Relaxed point defects in AlZnNO (Pca21)

Each is one defect in a periodic cell, named by the atoms that it adds and removes. Nearby atoms may have rearranged, and its site needn't be the most stable one. Unless it was free, the lattice is the bulk crystal's, which may come from another functional.

F in place of one O atom (Al40FN40O39Zn40, charge +1), relaxed in r2SCAN+rVV10:
160
Lattice="0 12.5933 0 5.4662 6.2966 -10.1744 -10.9323 6.2966 -5.0872" pbc="T T T"
N -2.207 11.899 -13.399
N -4.93 13.277 -13.407
N -2.204 18.205 -13.406
N -4.936 19.579 -13.403
O -2.366 14.854 -13.228
F -5.159 16.655 -13.188
O -2.375 21.158 -13.221
O -5.098 22.907 -13.229
Zn -3.144 10.32 -12.717
Al -5.938 11.833 -12.724
Al -0.472 11.853 -12.723
Al -3.201 13.319 -12.715
Zn -5.98 14.703 -12.66
Zn -0.384 14.856 -12.719
Zn -2.924 16.6 -12.651
Al -5.988 18.242 -12.698
Al -0.454 18.167 -12.723
Al -3.205 19.632 -12.712
Zn -5.885 21.171 -12.723
Zn -0.417 21.164 -12.721
N -5.99 11.904 -10.861
N -0.531 11.905 -10.858
N -3.263 13.285 -10.854
N 2.203 13.288 -10.856
N -5.993 18.194 -10.858
N -0.533 18.201 -10.859
N -3.264 19.578 -10.852
N 2.201 19.58 -10.857
O -0.366 8.571 -10.679
O -3.098 10.317 -10.677
O 2.368 10.321 -10.678
O -5.83 14.874 -10.687
O -0.367 14.872 -10.681
O -3.097 16.611 -10.677
O 2.368 16.617 -10.678
O -5.829 21.161 -10.682
Zn -2.317 8.565 -10.173
Zn 3.132 8.568 -10.192
Zn -5.05 10.323 -10.173
Zn 0.405 10.326 -10.183
Al -7.725 11.859 -10.186
Al -2.261 11.851 -10.175
Al 3.193 11.856 -10.185
Al -4.989 13.326 -10.17
Al 0.468 13.334 -10.179
Zn -2.311 14.844 -10.152
Zn -7.803 14.866 -10.163
Zn 3.147 14.866 -10.182
Zn -5.053 16.624 -10.158
Zn 0.415 16.625 -10.178
Al -7.734 18.151 -10.173
Al -2.258 18.159 -10.166
Al 3.203 18.152 -10.182
Al -4.992 19.633 -10.169
Al 0.468 19.631 -10.177
Zn -7.786 21.161 -10.184
N 3.263 5.608 -8.313
N 0.522 6.988 -8.311
N -7.665 11.911 -8.319
N -2.21 11.902 -8.311
N 3.253 11.901 -8.317
N -4.939 13.29 -8.311
N 0.522 13.289 -8.313
N -7.67 18.195 -8.313
N -2.207 18.196 -8.308
N -4.938 19.579 -8.31
O -7.832 8.567 -8.138
O -2.374 8.569 -8.135
O 3.087 8.58 -8.137
O -5.106 10.321 -8.134
O 0.358 10.321 -8.139
O -7.836 14.868 -8.132
O -2.372 14.869 -8.127
O 3.097 14.868 -8.136
O -5.103 16.616 -8.137
O 0.36 16.618 -8.136
Zn -8.585 10.325 -7.669
Al -3.206 7.035 -7.63
Al 2.247 7.029 -7.638
Zn -5.876 8.566 -7.634
Zn -0.421 8.568 -7.634
Zn -3.149 10.323 -7.632
Zn 2.292 10.334 -7.626
Al -5.935 11.858 -7.634
Al -0.478 11.857 -7.636
Al -8.672 13.334 -7.637
Al -3.206 13.331 -7.63
Al 2.247 13.341 -7.636
Zn -5.883 14.864 -7.627
Zn -0.417 14.866 -7.628
Zn -8.617 16.619 -7.633
Zn -3.148 16.621 -7.624
Zn 2.31 16.623 -7.64
Al -5.939 18.151 -7.631
Al -0.475 18.15 -7.629
Al -8.669 19.625 -7.638
N -0.526 5.603 -5.762
N -8.726 6.984 -5.771
N -3.262 6.989 -5.768
N 2.205 6.993 -5.773
N -5.995 11.902 -5.768
N -0.53 11.902 -5.77
N -8.728 13.281 -5.769
N -3.263 13.285 -5.767
N 2.206 13.283 -5.772
N -5.994 18.196 -5.769
O 2.373 4.025 -5.592
O -5.824 8.572 -5.59
O -0.364 8.573 -5.593
O -8.552 10.309 -5.593
O -3.095 10.319 -5.59
O 2.37 10.32 -5.593
O -5.832 14.868 -5.59
O -0.36 14.869 -5.585
O -8.561 16.613 -5.591
O -3.096 16.615 -5.588
Zn -10.498 10.31 -5.352
Zn 0.419 4.026 -5.088
Al -2.264 5.559 -5.093
Al -10.455 7.026 -5.101
Al -4.992 7.031 -5.092
Al 0.47 7.039 -5.094
Zn -7.764 8.547 -5.105
Zn -2.319 8.566 -5.093
Zn -5.044 10.326 -5.095
Zn 0.41 10.324 -5.091
Al -7.724 11.858 -5.1
Al -2.263 11.856 -5.091
Al -10.457 13.339 -5.097
Al -4.993 13.335 -5.092
Al 0.471 13.329 -5.095
Zn -7.782 14.862 -5.09
Zn -2.318 14.861 -5.095
Zn -10.515 16.621 -5.101
Zn -5.051 16.619 -5.089
Al -7.725 18.146 -5.09
N -2.206 5.608 -3.226
N -4.936 6.983 -3.227
N 0.528 6.995 -3.227
N -2.206 11.904 -3.224
N -4.936 13.293 -3.226
N 0.533 13.278 -3.228
O -5.104 4.022 -3.046
O 0.368 4.023 -3.021
O -2.374 8.571 -3.048
O -5.109 10.324 -3.048
O 0.363 10.318 -3.048
O -2.371 14.872 -3.048
Zn -0.427 2.251 -2.581
Zn -3.152 4.031 -2.553
Al -0.479 5.574 -2.567
Zn -0.423 8.571 -2.554
Al -3.206 7.036 -2.548
Zn -3.147 10.325 -2.549
Al -0.474 11.851 -2.55
Al -3.204 13.335 -2.55
N -0.535 5.615 -0.684
N -0.53 11.903 -0.683
O -0.365 2.27 -0.5
O -0.363 8.57 -0.504

F in place of one O atom (Al40FN40O39Zn40, charge -1), relaxed in r2SCAN+rVV10:
160
Lattice="0 12.5933 0 5.4662 6.2966 -10.1744 -10.9323 6.2966 -5.0872" pbc="T T T"
F -5.917 16.741 -13.737
N -2.191 11.863 -13.418
N -4.908 13.27 -13.418
N -2.248 18.105 -13.381
N -4.965 19.576 -13.429
O -2.266 14.803 -13.247
O -2.389 21.116 -13.24
O -5.104 22.915 -13.234
Al -6.075 18.248 -12.761
Zn -3.144 10.293 -12.741
Al -0.463 11.844 -12.738
Al -5.927 11.877 -12.733
Al -3.171 13.315 -12.74
Zn -0.376 14.856 -12.732
Zn -3.34 16.496 -12.657
Al -0.498 18.135 -12.728
Al -3.225 19.565 -12.737
Zn -5.896 21.176 -12.743
Zn -0.433 21.151 -12.732
Zn -5.431 15.014 -12.603
N -5.989 11.889 -10.866
N -0.522 11.906 -10.869
N -3.26 13.261 -10.865
N 2.193 13.308 -10.885
N -6.032 18.226 -10.904
N -0.5 18.237 -10.863
N -3.265 19.574 -10.869
N 2.229 19.621 -10.865
O -0.359 8.589 -10.688
O -3.091 10.309 -10.692
O 2.388 10.328 -10.684
O -0.345 14.88 -10.693
O 2.374 16.64 -10.684
O -5.829 21.165 -10.7
O -5.867 14.816 -10.568
O -2.963 16.618 -10.525
Zn -4.98 16.608 -10.425
Zn -2.317 8.559 -10.195
Zn -5.045 10.318 -10.188
Zn 0.434 10.336 -10.187
Al -2.255 11.843 -10.188
Al -7.722 11.873 -10.196
Al 3.188 11.884 -10.191
Al -4.99 13.304 -10.162
Al 0.467 13.346 -10.19
Zn -2.306 14.831 -10.191
Zn -7.794 14.875 -10.2
Zn 3.138 14.878 -10.188
Zn 0.407 16.638 -10.191
Al -7.752 18.168 -10.2
Al -2.22 18.184 -10.162
Al 3.211 18.178 -10.187
Al -5 19.624 -10.202
Al 0.5 19.658 -10.186
Zn -7.781 21.171 -10.196
Zn 3.2 8.581 -10.111
N 3.273 5.635 -8.323
N 0.557 7.019 -8.32
N -7.666 11.917 -8.331
N -2.211 11.901 -8.322
N 3.132 12.02 -8.33
N -4.934 13.261 -8.298
N 0.468 13.336 -8.322
N -7.678 18.208 -8.337
N -2.179 18.256 -8.299
N -4.938 19.589 -8.337
O -7.837 8.571 -8.158
O -5.108 16.634 -8.231
O -2.37 8.595 -8.149
O 3.151 8.596 -8.106
O -5.115 10.314 -8.141
O 0.364 10.345 -8.147
O -7.846 14.875 -8.132
O -2.395 14.868 -8.126
O 3.07 14.917 -8.142
O 0.358 16.646 -8.141
Zn -0.406 8.588 -7.656
Zn -8.598 10.329 -7.7
Zn 2.35 10.333 -7.669
Zn -5.866 14.891 -7.719
Zn -8.615 16.628 -7.653
Zn -3.171 16.653 -7.739
Al -5.934 18.142 -7.682
Al -8.674 19.632 -7.65
Al -3.207 7.062 -7.649
Al 2.301 7.086 -7.642
Zn -5.888 8.558 -7.638
Zn -3.163 10.335 -7.64
Al -5.944 11.851 -7.628
Al -0.48 11.873 -7.647
Al -8.669 13.338 -7.644
Al -3.209 13.329 -7.633
Al 2.183 13.414 -7.634
Zn -0.461 14.91 -7.64
Zn 2.313 16.674 -7.646
Al -0.454 18.191 -7.639
N -0.526 5.624 -5.774
N -8.718 6.983 -5.788
N -3.267 7.008 -5.787
N 2.202 6.993 -5.78
N -6.01 11.893 -5.763
N -0.54 11.919 -5.78
N -8.731 13.264 -5.775
N -3.272 13.284 -5.769
N 2.176 13.317 -5.773
N -5.992 18.193 -5.807
O -8.545 10.302 -5.653
O 2.368 4.038 -5.597
O -5.824 8.569 -5.609
O -0.366 8.587 -5.608
O -3.1 10.329 -5.596
O 2.354 10.337 -5.608
O -5.829 14.868 -5.627
O -0.381 14.888 -5.591
O -8.561 16.608 -5.609
O -3.106 16.632 -5.649
Zn -10.488 10.334 -5.389
Zn 0.413 4.043 -5.108
Al -2.273 5.564 -5.134
Al -10.448 7.041 -5.101
Al -4.998 7.029 -5.113
Al 0.477 7.055 -5.112
Zn -7.78 8.556 -5.072
Zn -2.319 8.576 -5.106
Zn -5.055 10.32 -5.089
Zn 0.41 10.342 -5.109
Al -7.741 11.826 -5.074
Al -2.269 11.864 -5.094
Al -10.47 13.341 -5.124
Al -5.009 13.333 -5.105
Al 0.452 13.35 -5.097
Zn -7.776 14.85 -5.118
Zn -2.346 14.885 -5.126
Zn -10.514 16.633 -5.099
Zn -5.051 16.619 -5.111
Al -7.72 18.143 -5.111
N -2.218 5.608 -3.267
N -4.926 6.968 -3.252
N 0.533 7.011 -3.249
N -2.207 11.916 -3.23
N -4.957 13.276 -3.237
N 0.525 13.288 -3.239
O -5.098 4.009 -3.063
O 0.355 4.035 -3.055
O -2.37 8.579 -3.064
O -5.085 10.323 -3.05
O 0.357 10.332 -3.064
O -2.391 14.877 -3.083
Zn -0.448 2.261 -2.594
Al -0.489 5.592 -2.601
Al -3.205 7.038 -2.573
Zn -0.417 8.58 -2.562
Al -0.475 11.865 -2.556
Al -3.219 13.345 -2.558
Zn -3.145 4.034 -2.548
Zn -3.142 10.335 -2.547
N -0.558 5.658 -0.748
N -0.524 11.91 -0.694
O -0.346 2.262 -0.568
O -0.368 8.588 -0.518

F in place of one O atom (Al16FN16O15Zn16, charge -1), relaxed in HSE06:
64
Lattice="-5.4662 -6.2966 5.0872 5.4662 -6.2966 5.0872 -5.4662 6.2966 5.0872" pbc="T T T"
O 0.38 -2.255 2.071
Al -0.436 -0.705 2.579
N -0.516 -0.703 4.443
N -3.26 0.671 4.433
O -3.062 -2.278 4.54
O -0.324 -4.022 4.591
Al 0.503 -5.563 5.083
Al -4.983 -5.537 5.09
Zn -2.29 -4.014 5.092
Zn 3.197 -4.032 5.145
Zn 0.444 -2.27 5.112
Al -2.258 -0.763 5.102
Al -4.987 0.744 5.084
Zn -2.342 2.268 5.097
Zn -5.042 4.053 5.113
F -5.776 -2.122 6.558
N -2.195 -6.988 6.939
N 0.588 -5.593 6.94
N 3.325 -6.914 6.996
N -4.9 -5.606 6.952
N -2.232 -0.767 6.98
N -4.938 0.685 6.953
O -2.268 -4.062 7.119
O -2.419 2.249 7.144
O 3.171 -4.002 7.186
O 0.387 -2.271 7.15
O 0.37 -8.556 7.295
Zn 2.342 -8.531 7.464
Al -0.46 -6.995 7.585
Al -3.172 -5.547 7.629
Al -6.035 -0.652 7.593
Al -3.207 0.688 7.647
Zn -5.865 2.284 7.645
Zn -3.122 -8.563 7.651
Al 2.313 -5.523 7.659
Zn -0.364 -4.031 7.651
Zn -5.591 -3.925 7.712
Zn -3.286 -2.375 7.671
Al -0.488 -0.761 7.651
N -0.569 -6.886 9.44
N -3.281 -5.604 9.496
N -6.01 -0.652 9.465
N -0.5 -0.673 9.509
N -8.721 0.708 9.519
N -3.234 0.687 9.511
O -0.36 -10.341 9.62
Zn -4.92 -2.311 9.597
O -3.065 -8.57 9.696
Zn 0.439 -8.549 9.704
O -0.322 -4.004 9.697
O -8.557 -2.26 9.679
O -5.883 -4.066 9.823
O -2.951 -2.271 9.953
Al -2.264 -7.013 10.18
Al -4.999 -5.573 10.214
Zn -2.288 -4.066 10.191
Al -7.724 -0.73 10.172
Al -2.203 -0.699 10.229
N -2.294 -6.902 12.044
N -4.964 -5.628 12.068
O -2.353 -4.028 12.254
Zn -5.916 -4.021 12.613
Zn -3.112 -8.555 12.716
Al -3.254 -5.514 12.751
